Relaxed structures: Fd-3m Si(100) on C2/c Li3TaO4(001)

5 cells of Si(100) on 2 of Li3TaO4(001), with [031] along [100]; the film is strained by −1.5% and −1.8% in the plane and +1.5% along its normal. The learned potential PET-MAD placed the film on the substrate, for up to three pairs of terminations. DFT then relaxed up to 6 Å on each side of the interface, with the rest of the substrate held and the rest of the film rigid, and the same atoms of each slab alone.

The interface (H10Li60O80Si85Ta20), relaxed in r2SCAN+rVV10:
255
Lattice="5.9516 5.9714 0 -5.9912 5.9714 0 0 0 57.6" pbc="T T F"
O -0.949 3.635 6.55
O -0.969 9.607 6.55
O -3.479 6.938 6.594
O 2.492 6.938 6.594
Li 0.892 2.075 6.755
Li 0.328 5.115 6.831
Li -2.321 5.215 6.801
Li 3.65 5.215 6.801
Li 0.873 8.047 6.755
Li 0.308 11.086 6.831
O -0.701 0.812 6.959
Ta -2.029 2.138 7.023
O -3.65 3.66 7.037
O 2.321 3.66 7.037
O -0.721 6.783 6.959
Ta -2.049 8.109 7.023
O -2.255 2.321 8.905
Ta 2.016 3.764 8.934
O 0.756 5.145 8.893
Li -3.846 6.714 8.875
Li 2.125 6.714 8.875
O -2.275 8.293 8.905
Ta 1.996 9.735 8.934
O 0.736 11.117 8.893
Li -0.452 0.715 8.975
O 0.841 2.291 9.029
Li -0.472 6.687 8.975
O 0.821 8.263 9.029
Li -0.775 3.753 9.119
O -2.344 5.139 9.065
O 3.627 5.139 9.065
Li -0.795 9.725 9.119
O -3.632 3.819 10.931
O 2.339 3.819 10.931
Li 0.757 1.998 11.018
Ta -2.261 5.429 11.028
Ta 3.711 5.429 11.028
O -0.824 6.645 10.972
O 5.147 6.645 10.972
Li 0.737 7.97 11.018
Li -2.291 8.23 10.971
Li 3.681 8.23 10.971
O -0.828 3.833 11.127
Li -5.246 5.319 11.136
Li 0.726 5.319 11.136
O -3.675 6.668 11.087
O 2.296 6.668 11.087
O -0.848 9.804 11.127
O 0.669 2.297 13.034
Li 2.236 3.648 13.001
O -2.173 5.127 12.991
O 3.798 5.127 12.991
O 0.65 8.268 13.034
Li 2.216 9.62 13.001
O -2.179 2.3 13.137
Ta -0.755 3.532 13.081
Li -3.76 6.976 13.089
Li 2.211 6.976 13.089
O -2.199 8.271 13.137
Ta -0.775 9.503 13.081
O 0.639 5.145 13.18
Li -0.758 6.706 13.184
Li 5.213 6.706 13.184
O 0.619 11.117 13.18
O -0.673 3.829 15.047
Li -2.239 5.22 15.043
Li 3.733 5.22 15.043
O -0.693 9.8 15.047
Ta -5.036 5.227 15.146
Ta 0.936 5.227 15.146
O -3.809 6.656 15.09
O 2.163 6.656 15.09
Li -2.519 8.221 15.138
Li 3.452 8.221 15.138
O -0.645 0.669 15.236
Li 0.829 2.236 15.226
O -3.796 3.807 15.193
O 2.175 3.807 15.193
O -0.665 6.641 15.236
Li 0.809 8.208 15.226
Li -0.844 3.74 17.116
O 0.63 5.307 17.107
O -2.21 8.14 17.149
O 3.761 8.14 17.149
Li -0.864 9.711 17.116
O 0.61 11.278 17.107
Li -3.487 3.726 17.204
Li 2.484 3.726 17.204
Ta -0.97 6.72 17.197
Ta 5.001 6.72 17.197
O 0.658 2.147 17.295
O -2.198 5.292 17.253
O 3.774 5.292 17.253
Li -3.768 6.727 17.3
Li 2.204 6.727 17.3
O 0.639 8.119 17.295
O -0.654 0.831 19.163
O 2.164 3.676 19.205
Li -5.248 5.242 19.158
Li 0.723 5.242 19.158
O -0.674 6.802 19.163
O 2.144 9.648 19.205
Li -2.251 2.328 19.341
Ta 0.74 2.445 19.261
O -0.685 3.679 19.308
Li -2.246 4.971 19.253
Li 3.725 4.971 19.253
Li -2.271 8.299 19.341
Ta 0.72 8.416 19.261
O -0.704 9.651 19.308
O -3.833 6.82 19.351
O 2.139 6.82 19.351
O 0.812 2.151 21.229
Li -0.761 6.608 21.229
O 0.792 8.101 21.212
Li -0.765 3.962 21.349
O -2.342 5.273 21.285
O 3.651 5.29 21.264
Ta -3.753 6.525 21.318
Ta 2.22 6.515 21.314
Li 5.208 6.664 21.276
Li -0.781 9.976 21.291
Li 2.243 3.714 21.407
O -5.175 5.292 21.37
O 0.807 5.273 21.375
O -2.358 8.125 21.401
O 3.581 8.152 21.443
Li 2.208 9.691 21.404
Li 0.74 8.219 23.173
Li 0.699 2.193 23.317
Li 3.84 5.223 23.34
O -3.667 6.83 23.271
O 2.277 6.782 23.281
O -0.78 9.622 23.28
Ta -2.118 2.26 23.429
O -0.872 3.674 23.374
Li -2.192 5.22 23.418
Li 0.579 5.251 23.415
Ta -2.018 8.225 23.373
Li 0.543 11.047 23.369
O 2.463 3.692 23.549
O -0.793 6.781 23.453
O 5.085 6.81 23.456
O 2.162 9.527 23.544
O 1.008 5.134 25.323
Li -3.773 6.682 25.267
O -2.288 8.267 25.311
O 0.684 11.005 25.305
Li -0.51 0.613 25.416
O -2.506 5.154 25.437
Li 2.239 6.682 25.436
O 3.507 8.348 25.38
O 0.822 2.263 25.48
Ta 2.049 3.608 25.519
Li -0.761 6.45 25.456
Li -0.828 3.757 25.566
Ta -3.829 3.872 25.592
Li -0.799 9.697 25.734
O 3.859 5.609 26.041
O 0.764 8.191 26.247
Si 3.85 5.729 27.716
Si -0.41 5.074 27.81
Si 0.435 7.471 27.782
Si 2.979 3.566 28.038
Si -4.187 4.915 28.135
Si -0.034 0.125 28.963
Si 2.429 7.261 29.002
Si -1.201 8.556 29.134
Si -2.229 5.171 29.242
Si 1.076 3.984 29.261
Si 0.495 2.015 30.388
Si -2.975 3.191 30.375
Si -0.596 10.359 30.517
Si 1.786 5.687 30.634
Si -1.86 6.916 30.659
Si -1.209 2.656 31.858
Si 3.61 5.054 31.912
Si -0.031 6.284 31.946
Si -3.72 7.492 31.892
Si 1.225 9.812 31.856
Si 2.971 3.277 33.269
Si -0.616 4.471 33.269
Si -4.202 5.665 33.269
Si 4.154 6.86 33.269
Si 0.567 8.054 33.269
Si -0.005 0.291 34.645
Si 1.178 3.874 34.645
Si -2.409 5.068 34.645
Si 2.36 7.457 34.645
Si -1.227 8.651 34.645
Si 0.587 2.083 36.026
Si -3 3.277 36.026
Si 1.769 5.665 36.026
Si -1.818 6.86 36.026
Si -0.635 10.443 36.026
Si -1.207 2.68 37.401
Si 3.562 5.068 37.401
Si -0.024 6.263 37.401
Si -3.611 7.457 37.401
Si 1.158 9.845 37.401
Si 2.971 3.277 38.782
Si -0.616 4.471 38.782
Si -4.202 5.665 38.782
Si 4.154 6.86 38.782
Si 0.567 8.054 38.782
Si -0.005 0.291 40.157
Si 1.178 3.874 40.157
Si -2.409 5.068 40.157
Si 2.36 7.457 40.157
Si -1.227 8.651 40.157
Si 0.587 2.083 41.538
Si -3 3.277 41.538
Si 1.769 5.665 41.538
Si -1.818 6.86 41.538
Si -0.635 10.443 41.538
Si -1.207 2.68 42.913
Si 3.562 5.068 42.913
Si -0.024 6.263 42.913
Si -3.611 7.457 42.913
Si 1.158 9.845 42.913
Si 2.971 3.277 44.294
Si -0.616 4.471 44.294
Si -4.202 5.665 44.294
Si 4.154 6.86 44.294
Si 0.567 8.054 44.294
Si -0.003 0.299 45.666
Si 1.18 3.882 45.666
Si -2.407 5.076 45.666
Si 2.362 7.464 45.666
Si -1.225 8.659 45.666
Si 0.618 2.083 47.043
Si -2.969 3.277 47.043
Si 1.8 5.666 47.043
Si -1.787 6.86 47.043
Si -0.604 10.443 47.043
Si -1.171 2.682 48.415
Si 3.598 5.071 48.415
Si 0.012 6.265 48.415
Si -3.575 7.459 48.415
Si 1.194 9.848 48.415
Si 2.691 3.384 49.727
Si -0.896 4.578 49.727
Si -4.482 5.772 49.727
Si 3.874 6.967 49.727
Si 0.287 8.161 49.727
H 0.114 0.265 49.93
H 1.296 3.847 49.93
H -2.29 5.042 49.93
H 2.479 7.43 49.93
H -1.108 8.624 49.93
H 3.199 3.219 51.111
H -0.387 4.413 51.111
H -3.974 5.608 51.111
H 4.382 6.802 51.111
H 0.795 7.996 51.111

The strained slab of Fd-3m Si(100) alone (H10Si85), relaxed in r2SCAN+rVV10:
95
Lattice="5.9516 5.9714 0 -5.9912 5.9714 0 0 0 38.4" pbc="T T F"
Si -0.441 5.109 7.524
Si 3.907 6.258 7.52
Si 0.719 8.453 7.594
Si 3.22 4.158 8.211
Si -4.528 4.63 8.155
Si 1.015 3.879 8.905
Si -2.331 4.866 8.914
Si 5.789 6.109 8.93
Si 2.344 7.373 8.929
Si -1.166 8.63 8.977
Si 0.556 1.98 10.239
Si -1.877 6.782 10.256
Si -2.929 3.115 10.369
Si 1.665 5.658 10.361
Si -0.652 10.361 10.481
Si -1.159 2.561 11.742
Si 3.478 5.003 11.741
Si -0.131 6.187 11.727
Si -3.661 7.368 11.671
Si 1.198 9.723 11.739
Si 2.939 3.184 13.102
Si -0.648 4.378 13.102
Si -4.235 5.572 13.102
Si 4.121 6.767 13.102
Si 0.534 7.961 13.102
Si -0.037 0.198 14.478
Si 1.145 3.781 14.478
Si -2.442 4.975 14.478
Si 2.328 7.364 14.478
Si -1.259 8.558 14.478
Si 0.554 1.99 15.858
Si -3.033 3.184 15.858
Si 1.736 5.572 15.858
Si -1.85 6.767 15.858
Si -0.668 10.349 15.858
Si -1.24 2.587 17.234
Si 3.53 4.975 17.234
Si -0.057 6.17 17.234
Si -3.644 7.364 17.234
Si 1.125 9.752 17.234
Si 2.939 3.184 18.614
Si -0.648 4.378 18.614
Si -4.235 5.572 18.614
Si 4.121 6.767 18.614
Si 0.534 7.961 18.614
Si -0.037 0.198 19.99
Si 1.145 3.781 19.99
Si -2.442 4.975 19.99
Si 2.328 7.364 19.99
Si -1.259 8.558 19.99
Si 0.554 1.99 21.37
Si -3.033 3.184 21.37
Si 1.736 5.572 21.37
Si -1.85 6.767 21.37
Si -0.668 10.349 21.37
Si -1.24 2.587 22.746
Si 3.53 4.975 22.746
Si -0.057 6.17 22.746
Si -3.644 7.364 22.746
Si 1.125 9.752 22.746
Si 2.939 3.184 24.126
Si -0.648 4.378 24.126
Si -4.235 5.572 24.126
Si 4.121 6.767 24.126
Si 0.534 7.961 24.126
Si -0.035 0.206 25.498
Si 1.147 3.789 25.498
Si -2.44 4.983 25.498
Si 2.329 7.371 25.498
Si -1.257 8.566 25.498
Si 0.585 1.99 26.875
Si -3.002 3.184 26.875
Si 1.767 5.573 26.875
Si -1.819 6.767 26.875
Si -0.637 10.35 26.875
Si -1.203 2.589 28.247
Si 3.566 4.978 28.247
Si -0.021 6.172 28.247
Si -3.608 7.366 28.247
Si 1.161 9.755 28.247
Si 2.658 3.291 29.559
Si -0.928 4.485 29.559
Si -4.515 5.679 29.559
Si 3.841 6.874 29.559
Si 0.254 8.068 29.559
H 0.081 0.171 29.763
H 1.264 3.754 29.763
H -2.323 4.949 29.763
H 2.446 7.337 29.763
H -1.141 8.531 29.763
H -0.42 4.32 30.944
H -4.007 5.515 30.944
H 4.349 6.709 30.944
H 0.762 7.903 30.944
H -2.825 9.097 30.944

The interface (H10Li60O80Si85Ta20), relaxed in r2SCAN+rVV10:
255
Lattice="5.9516 5.9714 0 -5.9912 5.9714 0 0 0 60.48" pbc="T T F"
O 0.967 1.977 7.844
O -2.341 5.465 7.769
O 3.631 5.465 7.769
O 0.948 7.949 7.844
Li -0.744 0.831 7.975
Li -0.764 6.803 7.975
Li 2.076 3.593 8.064
Li -0.892 4.143 8.075
Li 2.057 9.565 8.064
Li -0.911 10.114 8.075
O -5.174 5.197 8.208
O 0.797 5.197 8.208
Ta -3.845 6.519 8.265
Ta 2.126 6.519 8.265
O -2.349 8.183 8.285
O 3.622 8.183 8.285
Li 0.748 2.277 10.097
O -0.812 3.726 10.144
O -3.658 6.741 10.148
O 2.314 6.741 10.148
Li 0.728 8.248 10.097
O -0.832 9.697 10.144
Ta -2.023 2.307 10.181
Li 0.451 5.229 10.219
Ta -2.043 8.278 10.181
Li 0.431 11.2 10.219
O -0.793 0.869 10.265
O -3.654 3.642 10.313
O 2.318 3.642 10.313
O -0.812 6.841 10.265
Li -2.142 5.285 10.391
Li 3.829 5.284 10.391
O 0.794 5.15 12.221
Li -3.842 6.729 12.217
Li 2.13 6.729 12.217
O -2.369 8.306 12.177
O 3.602 8.306 12.177
O 0.774 11.122 12.221
Li -0.503 0.767 12.269
O 0.797 2.309 12.339
Ta 2.029 3.725 12.274
Li -0.523 6.738 12.269
O 0.777 8.28 12.339
Ta 2.009 9.696 12.274
Li -0.767 3.742 12.387
O -2.329 5.137 12.377
O 3.643 5.137 12.377
Li -0.787 9.714 12.387
Li -2.251 2.259 14.234
O -3.647 3.819 14.239
O 2.324 3.819 14.239
Li -2.27 8.23 14.234
Li 0.752 1.988 14.33
Ta -2.254 5.432 14.338
Ta 3.718 5.433 14.338
O -0.829 6.665 14.282
O 5.142 6.665 14.282
Li 0.732 7.959 14.33
O -0.835 3.837 14.428
Li -5.244 5.316 14.418
Li 0.727 5.316 14.418
O -3.678 6.667 14.385
O 2.294 6.667 14.385
O -0.855 9.809 14.428
O 0.669 2.297 16.341
Li 2.236 3.648 16.308
O -2.173 5.127 16.298
O 3.798 5.127 16.298
O 0.65 8.268 16.341
Li 2.216 9.62 16.308
O -2.179 2.3 16.444
Ta -0.755 3.532 16.388
Li -3.76 6.976 16.396
Li 2.211 6.976 16.396
O -2.199 8.271 16.444
Ta -0.775 9.503 16.388
O 0.639 5.145 16.487
Li -0.758 6.706 16.492
Li 5.213 6.706 16.492
O 0.619 11.117 16.487
Li -2.239 5.22 18.35
Li 3.733 5.22 18.35
O -0.673 3.829 18.354
O -3.809 6.656 18.397
O 2.163 6.656 18.397
Li -2.519 8.221 18.445
Li 3.452 8.221 18.445
O -0.693 9.8 18.354
O -0.645 0.669 18.543
Li 0.829 2.236 18.533
O -3.796 3.807 18.5
O 2.175 3.807 18.5
Ta -5.036 5.227 18.453
Ta 0.936 5.227 18.453
O -0.665 6.641 18.543
Li 0.809 8.208 18.533
Li -0.844 3.74 20.424
O 0.63 5.307 20.414
Li -0.864 9.711 20.424
O 0.61 11.278 20.414
Li -3.487 3.726 20.512
Li 2.484 3.726 20.512
Ta -0.97 6.72 20.504
Ta 5.001 6.72 20.504
O -2.21 8.14 20.457
O 3.761 8.14 20.457
O 0.658 2.147 20.603
O -2.198 5.292 20.56
O 3.774 5.292 20.56
Li -3.768 6.727 20.607
Li 2.204 6.727 20.607
O 0.639 8.119 20.603
O -0.668 0.825 22.467
O 2.164 3.671 22.529
Li 0.696 5.225 22.479
Li -5.227 5.256 22.47
O -0.677 6.802 22.471
O 2.132 9.648 22.502
Li -2.245 2.332 22.591
Ta 0.754 2.431 22.579
O -0.681 3.666 22.619
Li -2.24 5.017 22.575
Li 3.728 4.969 22.575
Ta 0.697 8.413 22.563
O -0.713 9.65 22.629
O -3.852 6.811 22.687
O 2.138 6.839 22.661
Li -2.28 8.263 22.69
Li 5.209 6.599 24.447
O 0.785 2.122 24.542
Li -3.73 3.76 24.459
O 0.821 8.155 24.526
Li -0.776 3.995 24.631
O -2.378 5.237 24.606
O 3.639 5.326 24.589
Ta 2.16 6.503 24.615
Li 2.265 3.687 24.735
O -5.2 5.271 24.737
O 0.771 5.279 24.67
Ta -3.765 6.522 24.706
Li -0.806 6.688 24.681
O -2.362 8.086 24.745
Li -0.751 9.94 24.675
O 3.62 8.191 24.762
O 2.258 6.878 26.532
Li 0.831 2.424 26.624
O -0.865 3.664 26.598
O -3.721 6.757 26.624
Ta -2.08 2.244 26.651
O 2.38 3.595 26.718
O -0.854 6.852 26.726
O -0.816 9.668 26.744
Li 3.612 5.168 26.775
Li -2.038 5.351 26.801
Li 0.666 8.108 26.787
Ta -2.126 8.333 26.756
Li 0.343 11.341 26.764
Li 0.555 5.21 26.885
O 5.039 6.844 26.995
O 2.524 9.284 27.752
Si -3.209 3.622 29.397
Si 2.175 5.588 29.388
Si -0.897 4.575 29.546
Si -2.42 8.037 29.469
Si -4.596 7.302 29.994
Si -4.716 5.09 30.635
Si 3.39 4.062 30.722
Si 2.408 7.561 30.667
Si -1.344 6.435 30.848
Si -0.097 2.863 30.898
Si -0.678 10.546 31.998
Si 0.534 7.076 32.07
Si -1.852 2.088 32.198
Si -3.069 5.773 32.232
Si 1.729 3.458 32.256
Si -2.465 3.931 33.536
Si 1.074 5.284 33.523
Si 4.722 6.29 33.524
Si -0.109 8.809 33.488
Si -3.697 7.581 33.562
Si 0.517 1.006 34.904
Si -0.689 4.589 34.904
Si 2.89 5.783 34.904
Si -1.895 8.171 34.904
Si 1.684 9.366 34.904
Si -0.086 2.797 36.279
Si 3.493 3.991 36.279
Si -4.87 5.186 36.279
Si -1.292 6.38 36.279
Si 2.287 7.574 36.279
Si -1.875 2.2 37.66
Si 1.704 3.394 37.66
Si -3.081 5.783 37.66
Si 0.498 6.977 37.66
Si -0.708 10.56 37.66
Si -2.478 3.991 39.035
Si 1.101 5.186 39.035
Si 4.68 6.38 39.035
Si -3.684 7.574 39.035
Si -0.105 8.769 39.035
Si 0.517 1.006 40.416
Si -0.689 4.589 40.416
Si 2.89 5.783 40.416
Si -1.895 8.171 40.416
Si 1.684 9.366 40.416
Si -0.086 2.797 41.791
Si 3.493 3.991 41.791
Si -4.87 5.186 41.791
Si -1.292 6.38 41.791
Si 2.287 7.574 41.791
Si -1.875 2.2 43.172
Si 1.704 3.394 43.172
Si -3.081 5.783 43.172
Si 0.498 6.977 43.172
Si -0.708 10.56 43.172
Si -2.478 3.991 44.548
Si 1.101 5.186 44.548
Si 4.68 6.38 44.548
Si -3.684 7.574 44.548
Si -0.105 8.769 44.548
Si 0.517 1.006 45.928
Si -0.689 4.589 45.928
Si 2.89 5.783 45.928
Si -1.895 8.171 45.928
Si 1.684 9.366 45.928
Si -0.078 2.799 47.3
Si 3.501 3.993 47.3
Si -4.863 5.188 47.3
Si -1.284 6.382 47.3
Si 2.295 7.576 47.3
Si -1.875 2.231 48.677
Si 1.704 3.425 48.677
Si -3.081 5.814 48.677
Si 0.498 7.008 48.677
Si -0.708 10.591 48.677
Si -2.476 4.028 50.049
Si 1.103 5.222 50.049
Si 4.682 6.416 50.049
Si -3.682 7.61 50.049
Si -0.103 8.805 50.049
Si 0.625 0.726 51.361
Si -0.581 4.309 51.361
Si 2.998 5.503 51.361
Si -1.787 7.892 51.361
Si 1.792 9.086 51.361
H -0.113 2.916 51.565
H 3.466 4.11 51.565
H -4.898 5.304 51.565
H -1.319 6.499 51.565
H 2.26 7.693 51.565
H 0.459 1.234 52.746
H -0.747 4.817 52.746
H 2.832 6.011 52.746
H -1.953 8.399 52.746
H 1.626 9.594 52.746
